Relaxed crystal structures

RbUO3Cl (P21/m), relaxed in r2SCAN+rVV10:
{"group": "P2_1/m", "cell": {"a": 7.324, "b": 4.104, "c": 8.45, "beta": 104.78}, "sites": [["Rb", "2e", 0.1453, 0.25, 0.2444], ["U", "2e", 0.3769, 0.25, 0.8218], ["O", "2e", 0.155, 0.25, 0.8843], ["O", "2e", 0.5524, 0.25, 0.086], ["O", "2e", 0.5874, 0.25, 0.7464], ["Cl", "2e", 0.7874, 0.25, 0.4249]]}

UO2Cl (Cmcm), relaxed in r2SCAN:
{"group": "Cmcm", "cell": {"a": 4.121, "b": 19.589, "c": 3.96}, "sites": [["U", "4c", 0, 0.0819, 0.25], ["O", "4c", 0.5, 0.0823, 0.25], ["O", "4c", 0, 0.9632, 0.25], ["Cl", "4c", 0, 0.8162, 0.25]]}

UNbO4Cl2 (P21/m), relaxed in r2SCAN+rVV10:
{"group": "P2_1/m", "cell": {"a": 7.838, "b": 3.781, "c": 9.554, "beta": 101.48}, "sites": [["U", "2e", 0.2956, 0.25, 0.1828], ["Nb", "2e", 0.784, 0.25, 0.1475], ["O", "2e", 0.5561, 0.25, 0.196], ["O", "2e", 0.0343, 0.25, 0.1715], ["O", "2e", 0.2798, 0.75, 0.0696], ["O", "2e", 0.7581, 0.75, 0.0719], ["Cl", "2e", 0.3306, 0.75, 0.3915], ["Cl", "2e", 0.849, 0.75, 0.3555]]}

UNbO4Cl2 (P-1), relaxed in r2SCAN+rVV10:
{"group": "P-1", "cell": {"a": 3.931, "b": 7.876, "c": 10.237, "alpha": 81.34, "beta": 78.89, "gamma": 89.99}, "sites": [["U", "2i", 0.1828, 0.2185, 0.1519], ["Nb", "2i", 0.1226, 0.718, 0.1528], ["O", "2i", 0.1781, 0.4668, 0.1635], ["O", "2i", 0.191, 0.9739, 0.1374], ["O", "2i", 0.2658, 0.7477, 0.9517], ["O", "2i", 0.3193, 0.276, 0.8799], ["Cl", "2i", 0.0478, 0.6974, 0.3847], ["Cl", "2i", 0.4159, 0.8394, 0.6542]]}

PaNbO4Cl2 (P-1), no spin, relaxed in r2SCAN+rVV10:
{"group": "P-1", "cell": {"a": 3.929, "b": 7.941, "c": 10.211, "alpha": 98.93, "beta": 91.93, "gamma": 89.99}, "sites": [["Pa", "2i", 0.2286, 0.4681, 0.3403], ["Nb", "2i", 0.273, 0.9729, 0.364], ["O", "2i", 0.2019, 0.21, 0.3566], ["O", "2i", 0.2022, 0.7328, 0.3564], ["O", "2i", 0.2591, 0.0161, 0.5805], ["O", "2i", 0.2604, 0.5138, 0.5722], ["Cl", "2i", 0.2854, 0.573, 0.8609], ["Cl", "2i", 0.3245, 0.9277, 0.1369]]}

UO2Cl (C2/m), relaxed in r2SCAN+rVV10:
{"group": "C2/m", "cell": {"a": 18.788, "b": 4.114, "c": 3.954, "beta": 89.58}, "sites": [["U", "4i", 0.0852, 0, 0.2658], ["O", "4i", 0.0853, 0.5, 0.2584], ["O", "4i", 0.9619, 0, 0.2507], ["Cl", "4i", 0.8091, 0, 0.247]]}

UOCl4 (I4/m), relaxed in r2SCAN+rVV10:
{"group": "I4/m", "cell": {"a": 8.792, "c": 4.08}, "sites": [["U", "2a", 0, 0, 0], ["O", "2b", 0, 0, 0.5], ["Cl", "8h", 0.2713, 0.0736, 0]]}

PaO2Cl (Cmcm), no spin, relaxed in r2SCAN+rVV10:
{"group": "Cmcm", "cell": {"a": 4.166, "b": 18.719, "c": 4.006}, "sites": [["Pa", "4c", 0, 0.0855, 0.25], ["O", "4c", 0.5, 0.0863, 0.25], ["O", "4c", 0, 0.962, 0.25], ["Cl", "4c", 0, 0.8076, 0.25]]}

PaUO4Cl2 (Cm), relaxed in r2SCAN+rVV10:
{"group": "Cm", "cell": {"a": 18.733, "b": 4.141, "c": 3.985, "beta": 90.22}, "sites": [["Pa", "2a", 0, 0, 0], ["U", "2a", 0.1705, 0, 0.4838], ["O", "2a", 0.0479, 0, 0.5013], ["O", "2a", 0.1239, 0, 0.002], ["O", "2a", 0.4989, 0, 0.001], ["O", "2a", 0.6704, 0, 0.491], ["Cl", "2a", 0.2765, 0, 0.9961], ["Cl", "2a", 0.8932, 0, 0.4992]]}

PaUO4Cl2 (P-1), relaxed in r2SCAN+rVV10:
{"group": "P-1", "cell": {"a": 5.739, "b": 5.739, "c": 9.619, "alpha": 99.03, "beta": 98.85, "gamma": 87.62}, "sites": [["U", "2i", 0.9233, 0.1643, 0.1747], ["Pa", "2i", 0.4172, 0.6666, 0.1673], ["O", "2i", 0.1644, 0.4102, 0.1733], ["O", "2i", 0.6756, 0.9234, 0.1732], ["O", "2i", 0.6436, 0.3953, 0.0754], ["O", "2i", 0.1449, 0.8937, 0.0772], ["Cl", "2i", 0.7197, 0.4726, 0.3821], ["Cl", "2i", 0.2227, 0.968, 0.3843]]}
